Relaxed point defects in Ir7Pt4Li11Ga22 (I4/mmm)

Each is one defect in a periodic cell, named by the atoms that it adds and removes. Nearby atoms may have rearranged, and its site needn't be the most stable one. Unless it was free, the lattice is the bulk crystal's, which may come from another functional.

One interstitial H atom (Ga44HIr14Li22Pt8), relaxed in r2SCAN with the lattice free:
89
Lattice="4.2379 4.2379 0 4.2704 -4.2704 0.0191 10.6029 -10.603 -33.8849" pbc="T T T"
Ir 14.857 -10.622 -33.867
Li 12.723 -8.487 -33.881
Li 16.977 -8.503 -33.871
Ir 14.841 -6.368 -33.876
Ga 14.859 -12.746 -32.358
Ga 12.726 -10.609 -32.367
Ga 16.981 -10.623 -32.358
Ga 14.844 -8.491 -32.367
Li 14.85 -10.615 -30.798
Pt 12.708 -8.473 -30.779
Pt 16.964 -8.491 -30.769
Li 14.835 -6.361 -30.801
Ga 12.721 -10.599 -29.209
Ga 10.579 -8.464 -29.219
Ga 14.835 -8.485 -29.209
Ga 12.699 -6.343 -29.219
Ir 14.843 -10.608 -27.711
Li 12.701 -8.465 -27.677
Li 16.957 -8.484 -27.671
Ir 14.827 -6.354 -27.732
Ga 12.705 -10.592 -26.191
Ga 10.569 -8.465 -26.197
Ga 14.827 -8.469 -26.191
Ga 12.701 -6.334 -26.197
Ir 12.699 -8.463 -24.674
Li 10.558 -6.322 -24.743
Li 14.818 -6.345 -24.685
Ir 12.676 -4.203 -24.67
Ga 10.57 -8.428 -23.185
Ga 8.443 -6.316 -23.182
Ga 12.664 -6.335 -23.185
Ga 10.552 -4.207 -23.182
Li 12.698 -8.462 -21.595
Pt 10.549 -6.314 -21.587
Pt 14.789 -6.315 -21.648
Li 12.7 -4.226 -21.571
Ga 10.597 -8.476 -20.001
Ga 12.711 -6.361 -20.001
Ga 8.36 -6.311 -20.04
Ga 10.547 -4.124 -20.04
Li 10.459 -6.223 -18.69
Ir 12.673 -4.199 -18.576
Ir 8.46 -4.225 -18.487
Li 10.565 -2.092 -18.33
Ga 10.581 -8.272 -17.104
Ga 12.508 -6.346 -17.104
Ga 8.517 -6.366 -16.913
Ga 10.602 -4.282 -16.913
H 9.906 -1.433 -16.348
Li 8.464 -4.229 -15.475
Li 12.784 -4.31 -15.436
Ir 10.69 -6.455 -15.304
Ir 10.753 -2.279 -15.19
Ga 8.603 -6.456 -13.811
Ga 10.691 -4.367 -13.811
Ga 6.418 -4.3 -13.843
Ga 8.536 -2.182 -13.843
Li 10.672 -2.199 -12.289
Pt 8.552 -4.316 -12.238
Li 6.425 -2.189 -12.245
Pt 8.556 -0.082 -12.194
Ga 8.553 -6.438 -10.67
Ga 6.443 -4.31 -10.669
Ga 10.674 -4.317 -10.67
Ga 8.546 -2.207 -10.669
Ir 6.406 -2.171 -9.2
Ir 10.664 -2.19 -9.184
Li 8.533 -0.059 -9.15
Li 8.556 -4.32 -9.115
Ga 6.418 -4.296 -7.655
Ga 4.282 -2.167 -7.663
Ga 8.532 -2.182 -7.655
Ga 6.403 -0.046 -7.663
Li 6.406 -2.17 -6.17
Li 6.388 2.085 -6.187
Ir 8.526 -0.052 -6.139
Ir 4.271 -0.035 -6.141
Ga 6.409 -4.297 -4.637
Ga 4.276 -2.16 -4.647
Ga 8.532 -2.174 -4.637
Ga 6.396 -0.04 -4.647
Pt 6.404 -2.168 -3.074
Li 4.262 -0.027 -3.065
Li 8.515 -0.042 -3.05
Pt 6.386 2.088 -3.085
Ga 4.269 -2.15 -1.488
Ga 2.131 -0.018 -1.498
Ga 6.386 -0.033 -1.488
Ga 4.254 2.105 -1.498
